Relaxed structures: Im-3m Nb(110) on R-3m B6As(10-11)

11 cells of Nb(110) on 3 of B6As(10-11), with [1-13] along [1-10-1]; the film is strained by −2.8% and −2.8% in the plane and +4.7% along its normal. The learned potential PET-MAD placed the film on the substrate, for up to three pairs of terminations. DFT then relaxed up to 6 Å on each side of the interface, with the rest of the substrate held and the rest of the film rigid, and the same atoms of each slab alone.

The interface (As24B144Nb55), relaxed in r2SCAN+rVV10:
223
Lattice="5.3108 0 0 0.0081 15.0183 0 0 0 43.2" pbc="T T F"
As 0.724 4.26 6.619
As 2.497 9.266 6.619
As 4.27 14.273 6.619
B 3.371 2.381 7.483
B 5.144 7.388 7.483
B 1.606 12.394 7.483
B 2.011 1.417 7.566
B 3.784 6.424 7.566
B 0.246 11.43 7.566
B 3.516 0.684 7.898
B 1.818 3.082 7.897
B 5.289 5.69 7.898
B 3.591 8.088 7.897
B 1.752 10.696 7.898
B 0.053 13.094 7.897
B 0.895 1.801 8.85
B 4.489 1.945 8.766
B 3.328 3.584 8.766
B 2.668 6.807 8.85
B 0.951 6.951 8.766
B 5.101 8.59 8.766
B 4.441 11.813 8.85
B 2.724 11.957 8.766
B 1.563 13.596 8.766
B 1.996 0.242 8.852
B 3.769 5.248 8.852
B 0.232 10.254 8.852
B 3.495 0.757 9.665
B 1.877 3.042 9.665
B 5.268 5.763 9.665
B 3.65 8.048 9.665
B 1.731 10.769 9.665
B 0.112 13.054 9.665
B 3.435 2.43 10.126
B 5.208 7.436 10.126
B 1.67 12.442 10.126
B 1.99 1.407 10.35
B 3.763 6.413 10.35
B 0.225 11.419 10.35
As 0.897 4.388 10.752
As 2.67 9.394 10.752
As 4.443 14.4 10.752
As 4.429 3.13 11.71
As 0.891 8.136 11.71
As 2.664 13.142 11.71
B 1.575 1.113 12.07
B 3.348 6.12 12.07
B 5.121 11.126 12.07
B 0.111 0.078 12.323
B 1.884 5.085 12.323
B 3.657 10.091 12.323
B 0.074 1.746 12.781
B 3.443 4.493 12.781
B 1.847 6.752 12.781
B 5.216 9.499 12.781
B 3.62 11.758 12.781
B 1.678 14.505 12.781
B 2.671 0.725 13.572
B 1.575 2.276 13.572
B 4.444 5.731 13.572
B 3.348 7.282 13.572
B 0.907 10.737 13.572
B 5.121 12.288 13.572
B 4.42 0.533 13.72
B 1.979 3.989 13.72
B 0.883 5.54 13.72
B 3.752 8.995 13.72
B 2.656 10.546 13.72
B 0.214 14.001 13.72
B 0.111 1.772 14.51
B 3.48 4.519 14.51
B 1.884 6.778 14.51
B 5.253 9.525 14.51
B 3.657 11.784 14.51
B 1.715 14.531 14.51
B 1.67 1.18 14.968
B 3.443 6.186 14.968
B 5.216 11.193 14.968
B 0.206 0.145 15.222
B 1.979 5.152 15.222
B 3.752 10.158 15.222
As 4.436 3.135 15.582
As 0.898 8.141 15.582
As 2.671 13.147 15.582
As 2.656 1.877 16.556
As 4.429 6.883 16.556
As 0.891 11.889 16.556
B 1.575 4.867 16.917
B 3.348 9.873 16.917
B 5.121 14.879 16.917
B 0.111 3.832 17.17
B 1.884 8.838 17.17
B 3.657 13.844 17.17
B 3.612 0.493 17.628
B 1.67 3.24 17.628
B 0.074 5.499 17.628
B 3.443 8.246 17.628
B 1.847 10.505 17.628
B 5.216 13.252 17.628
B 5.113 1.023 18.418
B 2.671 4.478 18.418
B 1.575 6.029 18.418
B 4.444 9.484 18.418
B 3.348 11.035 18.418
B 0.907 14.491 18.418
B 0.206 2.736 18.567
B 4.42 4.287 18.567
B 1.979 7.742 18.567
B 0.883 9.293 18.567
B 3.752 12.748 18.567
B 2.656 14.299 18.567
B 3.649 0.519 19.357
B 1.707 3.266 19.357
B 0.111 5.525 19.357
B 3.48 8.272 19.357
B 1.884 10.531 19.357
B 5.253 13.278 19.357
B 1.67 4.934 19.815
B 3.443 9.94 19.815
B 5.216 14.946 19.815
B 0.206 3.899 20.068
B 1.979 8.905 20.068
B 3.752 13.911 20.068
As 2.652 1.876 20.405
As 4.447 6.893 20.42
As 0.886 11.883 20.425
As 0.881 0.62 21.392
As 2.668 5.641 21.394
As 4.425 10.63 21.426
B 5.107 3.604 21.752
B 1.586 8.624 21.787
B 3.329 13.616 21.775
B 3.632 2.579 21.97
B 0.122 7.578 22.009
B 1.861 12.57 22.013
B 5.186 1.983 22.434
B 3.616 4.24 22.439
B 1.69 7.001 22.474
B 0.087 9.242 22.495
B 3.421 12 22.493
B 1.819 14.24 22.46
B 3.694 1.472 23.348
B 0.874 3.221 23.273
B 5.13 4.74 23.277
B 2.675 8.248 23.301
B 1.588 9.761 23.347
B 4.401 13.258 23.292
B 3.313 14.778 23.293
B 2.615 3.023 23.354
B 0.219 6.453 23.388
B 4.416 8.019 23.38
B 1.943 11.482 23.424
B 0.832 13.031 23.376
B 5.179 2.019 24.142
B 3.658 4.223 24.149
B 1.726 7.025 24.194
B 0.108 9.213 24.227
B 3.434 12.067 24.224
B 1.826 14.252 24.176
B 3.633 2.571 24.806
B 5.203 3.659 24.759
B 0.16 7.538 24.842
B 1.671 8.658 24.836
B 3.391 13.745 24.783
B 1.876 12.63 24.878
As 0.784 0.624 25.136
As 2.796 5.648 25.16
As 4.447 10.66 25.24
Nb 4.117 0.343 26.892
Nb 4.729 6.025 26.93
Nb 4.41 3.195 27.049
Nb 2.28 7.315 27.019
Nb 5.245 8.691 26.966
Nb 3.619 12.681 26.952
Nb 1.267 14.057 27.05
Nb 1.784 1.879 27.066
Nb 1.732 4.486 27.108
Nb 2.787 9.905 27.05
Nb 0.754 11.468 27.06
Nb 0.135 1.103 29.408
Nb 3.392 5.261 29.429
Nb 0.938 6.614 29.413
Nb 5 13.403 29.449
Nb 2.603 14.775 29.406
Nb 2.999 2.503 29.454
Nb 0.518 3.862 29.467
Nb 3.848 7.98 29.453
Nb 1.446 9.316 29.452
Nb 4.423 10.69 29.462
Nb 2.095 12.064 29.454
Nb 3.933 0.453 31.861
Nb 1.519 1.818 31.861
Nb 4.417 3.183 31.861
Nb 2.003 4.548 31.861
Nb 4.901 5.914 31.861
Nb 2.488 7.279 31.861
Nb 0.074 8.644 31.861
Nb 2.972 10.01 31.861
Nb 0.559 11.375 31.861
Nb 3.456 12.74 31.861
Nb 1.043 14.106 31.861
Nb 0.068 1.137 34.298
Nb 2.966 2.503 34.298
Nb 0.552 3.868 34.298
Nb 3.45 5.233 34.298
Nb 1.037 6.598 34.298
Nb 3.934 7.964 34.298
Nb 1.521 9.329 34.298
Nb 4.418 10.694 34.298
Nb 2.005 12.06 34.298
Nb 4.903 13.425 34.298
Nb 2.49 14.79 34.298
Nb 3.927 0.451 36.611
Nb 1.514 1.816 36.611
Nb 4.411 3.181 36.611
Nb 1.998 4.547 36.611
Nb 4.895 5.912 36.611
Nb 2.482 7.277 36.611
Nb 0.069 8.643 36.611
Nb 2.967 10.008 36.611
Nb 0.553 11.373 36.611
Nb 3.451 12.738 36.611
Nb 1.038 14.104 36.611

The strained slab of Im-3m Nb(110) alone (Nb55), relaxed in r2SCAN+rVV10:
55
Lattice="5.3108 0 0 0.0081 15.0183 0 0 0 23.04" pbc="T T F"
Nb 3.899 0.451 6.743
Nb 1.487 1.815 6.743
Nb 4.384 3.181 6.743
Nb 1.971 4.547 6.743
Nb 4.869 5.911 6.743
Nb 2.455 7.277 6.743
Nb 0.041 8.643 6.743
Nb 2.94 10.006 6.743
Nb 0.526 11.373 6.743
Nb 3.424 12.738 6.743
Nb 1.011 14.103 6.743
Nb 0.041 1.134 9.087
Nb 2.938 2.5 9.087
Nb 0.525 3.865 9.087
Nb 3.423 5.23 9.087
Nb 1.01 6.595 9.087
Nb 3.907 7.961 9.087
Nb 1.494 9.326 9.087
Nb 4.391 10.692 9.087
Nb 1.978 12.057 9.087
Nb 4.876 13.422 9.087
Nb 2.462 14.787 9.087
Nb 3.907 0.453 11.516
Nb 1.493 1.819 11.516
Nb 4.391 3.184 11.516
Nb 1.978 4.549 11.516
Nb 4.875 5.915 11.516
Nb 2.462 7.28 11.516
Nb 0.049 8.645 11.516
Nb 2.946 10.01 11.516
Nb 0.533 11.376 11.516
Nb 3.43 12.741 11.516
Nb 1.017 14.106 11.516
Nb 0.042 1.138 13.953
Nb 2.94 2.503 13.953
Nb 0.527 3.869 13.953
Nb 3.424 5.234 13.953
Nb 1.011 6.599 13.953
Nb 3.908 7.965 13.953
Nb 1.495 9.33 13.953
Nb 4.393 10.695 13.953
Nb 1.979 12.06 13.953
Nb 4.877 13.426 13.953
Nb 2.464 14.791 13.953
Nb 3.901 0.452 16.266
Nb 1.488 1.817 16.266
Nb 4.386 3.182 16.266
Nb 1.972 4.547 16.266
Nb 4.87 5.913 16.266
Nb 2.457 7.278 16.266
Nb 0.043 8.643 16.266
Nb 2.941 10.009 16.266
Nb 0.527 11.374 16.266
Nb 3.425 12.739 16.266
Nb 1.012 14.105 16.266
